Relaxed structures: I41/amd WB(001) on P63/mmc CuS(0001)

6 cells of WB(001) on 5 of CuS(0001), with [100] along [1-100]; the film is strained by +4.1% and +0.2% in the plane and −1.5% along its normal. The learned potential PET-MAD placed the film on the substrate, for up to three pairs of terminations. DFT then relaxed up to 6 Å on each side of the interface, with the rest of the substrate held and the rest of the film rigid, and the same atoms of each slab alone.

The interface (36 B, 30 Cu, 30 S and 36 W atoms), relaxed in r2SCAN+rVV10:
132
Lattice="0 6.5038 0 -9.3874 -3.2519 0 0 0 40.32" pbc="T T F"
S -7.516 -2.173 6.69
Cu -5.638 -1.089 6.675
S -5.638 1.079 6.69
S -1.883 1.079 6.69
Cu -7.516 2.163 6.675
Cu -3.761 2.163 6.675
Cu -0.006 2.163 6.675
S -3.761 4.331 6.69
S -0.006 4.331 6.69
Cu -1.883 5.415 6.675
Cu -7.507 -2.171 8.965
Cu -9.384 1.081 8.965
Cu -5.629 1.081 8.965
Cu -1.874 1.081 8.965
Cu -3.752 4.333 8.965
S -7.508 -0.004 9.706
S -3.753 -0.004 9.706
S -9.386 3.248 9.706
S -5.631 3.248 9.706
S -1.876 3.248 9.706
S -7.51 0 11.803
S -3.755 0 11.803
S 0 0 11.803
S -5.632 3.252 11.803
S -1.877 3.252 11.803
Cu -5.632 -1.084 12.498
Cu -7.51 2.168 12.498
Cu -3.755 2.168 12.498
Cu 0 2.168 12.498
Cu -1.877 5.42 12.498
Cu -7.51 -2.168 14.821
S -5.632 -1.084 14.821
Cu -5.632 1.084 14.821
Cu -1.877 1.084 14.821
S -7.51 2.168 14.821
S -3.755 2.168 14.821
S 0 2.168 14.821
Cu -3.755 4.336 14.821
Cu 0 4.336 14.821
S -1.877 5.42 14.821
Cu -7.478 2.113 17.145
Cu -3.763 2.112 17.146
Cu -5.623 -1.157 17.153
Cu -0.007 2.1 17.152
Cu -1.848 5.352 17.151
S -7.512 -0.056 17.815
S -3.735 -0.057 17.814
S -9.357 3.178 17.821
S -5.622 3.178 17.834
S -1.889 3.178 17.821
S -7.441 0.02 19.932
S -3.799 0.022 19.93
S -0.088 0.018 19.95
S -1.761 3.271 19.949
S -5.616 3.323 19.971
Cu -7.645 -2.147 20.738
Cu -3.586 4.365 20.739
Cu -9.166 1.189 20.872
Cu -5.62 1.205 20.905
Cu -2.074 1.19 20.872
B -7.176 1.248 22.544
B -4.065 1.249 22.544
B -0.928 1.252 22.603
B -0.926 4.503 22.603
B -7.167 -1.992 22.68
B -4.075 4.512 22.679
W -8.732 2.89 23.039
W -2.508 2.89 23.04
W -8.742 -0.375 23.06
W -5.621 -0.363 23.089
W -2.499 -0.376 23.058
W -5.62 2.857 23.069
W -7.184 -2.017 24.897
W -4.058 1.25 24.852
W -0.935 1.237 24.863
W -7.184 1.254 24.852
W -4.057 4.489 24.897
W -0.919 4.494 24.863
B -8.749 -0.388 25.494
B -5.622 -0.383 25.501
B -2.493 -0.387 25.496
B -8.755 2.873 25.497
B -5.62 2.873 25.509
B -2.486 2.873 25.496
B -8.75 -2.012 26.588
B -8.752 1.243 26.572
B -5.621 1.244 26.567
B -2.489 1.241 26.572
B -5.62 4.491 26.605
B -2.489 4.492 26.588
W -7.186 -0.368 27.244
W -4.058 -0.368 27.245
W -7.187 2.854 27.25
W -4.054 2.852 27.248
W -0.927 2.867 27.244
W -0.927 6.121 27.246
W -8.749 -2.01 29.002
W -8.749 1.242 29.002
W -5.62 1.242 29.002
W -2.491 1.242 29.002
W -5.62 4.494 29.002
W -2.491 4.494 29.002
B -7.184 -0.384 29.683
B -4.055 -0.384 29.683
B -7.184 2.868 29.683
B -4.055 2.868 29.683
B -0.926 2.868 29.683
B -0.926 6.12 29.683
B -8.748 -0.384 30.765
B -5.619 -0.384 30.765
B -2.49 -0.384 30.765
B -8.748 2.867 30.765
B -5.619 2.867 30.765
B -2.49 2.867 30.765
W -7.182 -2.011 31.377
W -7.182 1.241 31.377
W -4.053 1.241 31.377
W -0.924 1.241 31.377
W -4.053 4.493 31.377
W -0.924 4.493 31.377
W -8.747 -0.387 33.177
W -5.618 -0.387 33.177
W -2.489 -0.387 33.177
W -8.747 2.865 33.177
W -5.618 2.865 33.177
W -2.489 2.865 33.177
B -7.182 -2.011 33.648
B -7.182 1.241 33.648
B -4.053 1.241 33.648
B -0.924 1.241 33.648
B -4.053 4.493 33.648
B -0.924 4.493 33.648

The strained slab of I41/amd WB(001) alone (36 B and 36 W atoms), relaxed in r2SCAN+rVV10:
72
Lattice="0 6.5038 0 -9.3874 -3.2519 0 0 0 25.6" pbc="T T F"
B -7.186 -2.01 7.297
B -7.186 1.242 7.297
B -4.057 1.242 7.297
B -0.928 1.242 7.297
B -4.057 4.494 7.297
B -0.928 4.494 7.297
W -8.751 -0.384 7.73
W -5.621 -0.384 7.73
W -2.492 -0.384 7.731
W -8.751 2.868 7.731
W -5.622 2.868 7.731
W -2.492 2.868 7.73
W -7.186 -2.01 9.549
W -7.186 1.242 9.549
W -4.057 1.242 9.549
W -0.928 1.242 9.549
W -4.057 4.494 9.549
W -0.928 4.494 9.549
B -8.751 -0.384 10.166
B -5.622 -0.384 10.166
B -2.492 -0.384 10.166
B -8.751 2.868 10.166
B -5.622 2.868 10.166
B -2.492 2.868 10.166
B -8.751 -2.01 11.258
B -8.751 1.242 11.258
B -5.622 1.242 11.258
B -2.492 1.242 11.258
B -5.622 4.494 11.258
B -2.492 4.494 11.258
W -7.186 -0.384 11.923
W -4.057 -0.384 11.923
W -7.186 2.868 11.923
W -4.057 2.868 11.923
W -0.928 2.868 11.923
W -0.928 6.12 11.923
W -8.751 -2.01 13.674
W -8.751 1.242 13.674
W -5.622 1.242 13.674
W -2.493 1.242 13.674
W -5.622 4.494 13.674
W -2.493 4.494 13.674
B -7.186 -0.384 14.355
B -4.056 -0.384 14.355
B -7.186 2.868 14.355
B -4.056 2.868 14.355
B -0.927 2.868 14.355
B -0.927 6.12 14.355
B -8.75 -0.385 15.438
B -5.621 -0.385 15.438
B -2.492 -0.385 15.438
B -8.75 2.867 15.438
B -5.621 2.867 15.438
B -2.492 2.867 15.438
W -7.184 -2.011 16.049
W -7.184 1.241 16.049
W -4.054 1.241 16.049
W -0.925 1.241 16.049
W -4.054 4.492 16.049
W -0.925 4.492 16.049
W -8.749 -0.387 17.85
W -5.62 -0.387 17.85
W -2.491 -0.387 17.85
W -8.749 2.865 17.85
W -5.62 2.865 17.85
W -2.491 2.865 17.85
B -7.184 -2.011 18.32
B -7.184 1.241 18.32
B -4.054 1.241 18.32
B -0.925 1.241 18.32
B -4.054 4.493 18.32
B -0.925 4.493 18.32

The interface (36 B, 30 Cu, 30 S and 36 W atoms), relaxed in r2SCAN+rVV10:
132
Lattice="0 6.5038 0 -9.3874 -3.2519 0 0 0 40.32" pbc="T T F"
Cu -5.658 -1.096 6.708
Cu -7.535 2.156 6.708
Cu -3.78 2.156 6.708
Cu -0.025 2.156 6.708
Cu -1.903 5.407 6.708
S -7.534 -0.014 6.906
S -3.779 -0.013 6.906
S -5.656 3.238 6.906
S -1.901 3.238 6.906
S -0.024 6.49 6.906
S -7.533 0.001 9.093
S -3.778 0.001 9.093
S -0.023 0.001 9.093
S -5.656 3.253 9.093
S -1.901 3.253 9.093
Cu -7.534 -2.167 9.78
Cu -5.657 1.084 9.78
Cu -1.902 1.084 9.78
Cu -3.779 4.336 9.78
Cu -0.024 4.336 9.78
S -7.51 -2.168 12.088
Cu -5.632 -1.084 12.088
S -5.632 1.084 12.088
S -1.877 1.084 12.088
Cu -7.51 2.168 12.088
Cu -3.755 2.168 12.088
Cu 0 2.168 12.088
S -3.755 4.336 12.088
S 0 4.336 12.088
Cu -1.877 5.42 12.088
Cu -7.51 -2.168 14.411
Cu -5.632 1.084 14.411
Cu -1.877 1.084 14.411
Cu -3.755 4.336 14.411
Cu 0 4.336 14.411
S -7.51 0 15.106
S -3.755 0 15.106
S 0 0 15.106
S -5.632 3.252 15.106
S -1.877 3.252 15.106
S -9.375 -3.236 17.213
S -7.515 0.003 17.212
S -3.743 0.004 17.213
S -5.63 3.256 17.202
S -1.883 3.269 17.214
Cu -5.629 -1.08 17.81
Cu -7.498 2.179 17.866
Cu -3.76 2.18 17.867
Cu -0.023 2.184 17.874
Cu -1.847 5.437 17.878
S -5.627 -1.194 20.02
S -9.379 -1.196 20.125
S -1.873 5.308 20.133
S -7.478 2.104 20.182
S -3.777 2.103 20.18
Cu -5.624 0.933 20.71
Cu -1.838 0.954 20.764
Cu -0.02 4.204 20.754
Cu -7.419 -2.259 20.927
Cu -3.837 4.243 20.924
B -5.647 4.029 22.509
B -8.768 -2.491 22.591
B -2.523 4.012 22.597
B -8.768 0.729 22.677
B -5.647 0.719 22.703
B -2.526 0.729 22.672
W -7.232 2.344 22.848
W -4.059 2.345 22.851
W -0.913 2.384 22.97
W -0.992 5.636 22.962
W -7.196 -0.85 23.087
W -4.1 -0.849 23.082
W -8.768 -2.52 24.841
W -5.648 3.941 24.82
W -2.526 3.985 24.842
W -8.771 0.816 24.874
W -2.522 0.815 24.872
W -5.647 0.857 24.887
B -4.104 -0.851 25.452
B -7.191 -0.85 25.454
B -7.226 2.4 25.491
B -4.068 2.4 25.489
B -0.918 2.397 25.454
B -0.988 5.648 25.453
B -7.209 -2.481 26.533
B -0.954 0.779 26.547
B -4.084 4.023 26.532
B -0.953 4.031 26.55
B -7.208 0.784 26.576
B -4.085 0.782 26.573
W -8.768 -0.86 27.225
W -5.646 -0.873 27.217
W -2.526 -0.858 27.224
W -8.787 2.415 27.243
W -2.507 2.415 27.242
W -5.646 2.427 27.254
W -7.212 -2.474 28.975
W -7.212 0.778 28.975
W -4.083 0.778 28.975
W -0.954 0.778 28.975
W -4.083 4.03 28.975
W -0.954 4.03 28.975
B -8.776 -0.848 29.656
B -5.647 -0.848 29.656
B -2.518 -0.848 29.656
B -8.776 2.404 29.656
B -5.647 2.404 29.656
B -2.518 2.404 29.656
B -7.211 -0.849 30.739
B -4.082 -0.849 30.739
B -7.211 2.403 30.739
B -4.082 2.403 30.739
B -0.953 2.403 30.739
B -0.953 5.655 30.739
W -8.774 -2.475 31.35
W -8.774 0.777 31.35
W -5.645 0.777 31.35
W -2.516 0.777 31.35
W -5.645 4.029 31.35
W -2.516 4.029 31.35
W -7.21 -0.851 33.15
W -4.081 -0.851 33.15
W -7.21 2.401 33.15
W -4.081 2.401 33.15
W -0.952 2.401 33.15
W -0.952 5.653 33.15
B -8.774 -2.475 33.621
B -8.774 0.777 33.621
B -5.645 0.777 33.621
B -2.516 0.777 33.621
B -5.645 4.029 33.621
B -2.516 4.029 33.621
